Relaxed structures: Rh8Pt3

In Rh8Pt3, one Rh atom in 24 (site 1 of 4) was replaced by Fe or Au. All runs used one cell of 33 atoms, in which the atoms and the lattice relaxed.

Rh8Pt3 (C2/m), relaxed in r2SCAN:
{"group": "C2/m", "cell": {"a": 8.576, "b": 3.839, "c": 9.795, "beta": 105.29}, "sites": [["Pt", "2a", 0, 0, 0], ["Pt", "4i", 0.0909, 0, 0.6379], ["Rh", "4i", 0.0459, 0.5, 0.8195], ["Rh", "4i", 0.1384, 0.5, 0.4548], ["Rh", "4i", 0.1813, 0, 0.2724], ["Rh", "4i", 0.2279, 0.5, 0.0917]]}

Rh8Pt3 (C2/m), relaxed in PBEsol:
{"group": "C2/m", "cell": {"a": 8.53, "b": 3.818, "c": 9.739, "beta": 105.29}, "sites": [["Pt", "2a", 0, 0, 0], ["Pt", "4i", 0.0911, 0, 0.6379], ["Rh", "4i", 0.0458, 0.5, 0.8193], ["Rh", "4i", 0.1382, 0.5, 0.4547], ["Rh", "4i", 0.1815, 0, 0.2724], ["Rh", "4i", 0.2277, 0.5, 0.0915]]}

Fe substituting for Rh (site 1 of 4) in Rh8Pt3 (C2/m), 1 in 24, spin-polarized, relaxed in r2SCAN:
33
Lattice="4.2894 -5.7505 -0.0013 4.2894 5.7505 -0.0013 -2.5744 0 9.4417" pbc="T T T"
Pt 4.293 -1.92 0.007
Pt 0.013 0 0.027
Pt 4.293 1.92 0.007
Rh 1.703 -1.892 0.871
Rh 6.032 0 0.86
Rh 1.703 1.892 0.871
Rh 3.439 -3.829 1.717
Rh 3.428 0 1.703
Rh 3.439 3.829 1.717
Rh 5.144 -1.922 2.574
Fe 0.855 0 2.579
Rh 5.144 1.922 2.574
Pt 2.561 -1.898 3.406
Pt 6.885 0 3.399
Pt 2.561 1.898 3.406
Rh 4.317 -3.851 4.285
Rh 4.288 0 4.29
Rh 4.317 3.851 4.285
Rh 1.696 -3.835 5.135
Rh 1.692 0 5.14
Rh 1.696 3.835 5.135
Pt 3.412 -1.906 6.021
Pt -0.856 0 6.015
Pt 3.412 1.906 6.021
Rh 5.145 0 6.85
Rh 0.853 -1.924 6.874
Rh 0.853 1.924 6.874
Rh 2.576 -3.833 7.729
Rh 2.576 3.833 7.729
Rh 2.577 0 7.762
Rh 4.304 -1.902 8.571
Rh -0.007 0 8.578
Rh 4.304 1.902 8.571

Fe substituting for Rh (site 1 of 4) in Rh8Pt3 (C2/m), 1 in 24, spin-polarized, relaxed in PBEsol:
33
Lattice="4.2635 -5.7174 -0.0013 4.2635 5.7174 -0.0013 -2.5589 0 9.3835" pbc="T T T"
Pt 4.265 -1.908 0.005
Pt 0.011 0 0.028
Pt 4.265 1.908 0.005
Rh 1.695 -1.886 0.866
Rh 5.986 0 0.853
Rh 1.695 1.886 0.866
Rh 3.42 -3.812 1.706
Rh 3.403 0 1.698
Rh 3.42 3.812 1.706
Rh 5.114 -1.908 2.558
Fe 0.849 0 2.562
Rh 5.114 1.908 2.558
Pt 2.544 -1.887 3.386
Pt 6.843 0 3.38
Pt 2.544 1.887 3.386
Rh 4.287 -3.827 4.255
Rh 4.267 0 4.264
Rh 4.287 3.827 4.255
Rh 1.689 -3.813 5.106
Rh 1.684 0 5.104
Rh 1.689 3.813 5.106
Pt 3.398 -1.9 5.982
Pt -0.852 0 5.979
Pt 3.398 1.9 5.982
Rh 0.85 -1.911 6.829
Rh 5.114 0 6.815
Rh 0.85 1.911 6.829
Rh 2.559 -3.812 7.683
Rh 2.56 0 7.701
Rh 2.559 3.812 7.683
Rh 4.273 -1.897 8.523
Rh -0.005 0 8.527
Rh 4.273 1.897 8.523

Au substituting for Rh (site 1 of 4) in Rh8Pt3 (C2/m), 1 in 24, relaxed in r2SCAN:
33
Lattice="4.301 -5.7694 -0.0005 4.301 5.7694 -0.0005 -2.5796 0 9.4756" pbc="T T T"
Rh 1.734 -1.943 0.835
Rh 1.734 1.943 0.835
Rh 6.036 0 0.861
Rh 3.412 -3.819 1.695
Rh 3.492 0 1.697
Rh 3.412 3.819 1.695
Rh 5.157 -1.94 2.579
Au 0.857 0 2.582
Rh 5.157 1.94 2.579
Pt 2.603 -1.942 3.442
Pt 6.842 0 3.439
Pt 2.603 1.942 3.442
Rh 4.31 -3.826 4.345
Rh 4.3 0 4.318
Rh 4.31 3.826 4.345
Rh 1.699 -3.848 5.169
Rh 1.718 0 5.209
Rh 1.699 3.848 5.169
Pt -0.859 0 6.04
Pt 3.434 -1.922 6.054
Pt 3.434 1.922 6.054
Rh 0.862 -1.926 6.904
Rh 5.162 0 6.889
Rh 0.862 1.926 6.904
Rh 2.582 -3.847 7.753
Rh 2.587 0 7.766
Rh 2.582 3.847 7.753
Rh 4.305 -1.923 8.6
Rh -0.005 0 8.61
Rh 4.305 1.923 8.6
Pt 6.015 0 9.443
Pt 1.729 -1.921 9.469
Pt 1.729 1.921 9.469

Au substituting for Rh (site 1 of 4) in Rh8Pt3 (C2/m), 1 in 24, relaxed in PBEsol:
33
Lattice="4.2775 -5.7371 -0.0002 4.2775 5.7371 -0.0002 -2.5648 0 9.42" pbc="T T T"
Rh 1.724 -1.931 0.831
Rh 1.724 1.931 0.831
Rh 6.001 0 0.855
Rh 3.397 -3.8 1.688
Rh 3.47 0 1.69
Rh 3.397 3.8 1.688
Rh 5.131 -1.927 2.565
Au 0.853 0 2.567
Rh 5.131 1.927 2.565
Pt 2.587 -1.931 3.422
Pt 6.805 0 3.419
Pt 2.587 1.931 3.422
Rh 4.285 -3.806 4.316
Rh 4.277 0 4.29
Rh 4.285 3.806 4.316
Rh 1.693 -3.826 5.14
Rh 1.693 3.826 5.14
Rh 1.709 0 5.178
Pt 3.418 -1.911 6.017
Pt -0.854 0 6.005
Pt 3.418 1.911 6.017
Rh 5.133 0 6.849
Rh 0.857 -1.915 6.862
Rh 0.857 1.915 6.862
Rh 2.568 -3.825 7.707
Rh 2.573 0 7.718
Rh 2.568 3.825 7.707
Rh 4.282 -1.912 8.553
Rh -0.002 0 8.561
Rh 4.282 1.912 8.553
Pt 1.719 -1.911 9.414
Pt 5.984 0 9.389
Pt 1.719 1.911 9.414
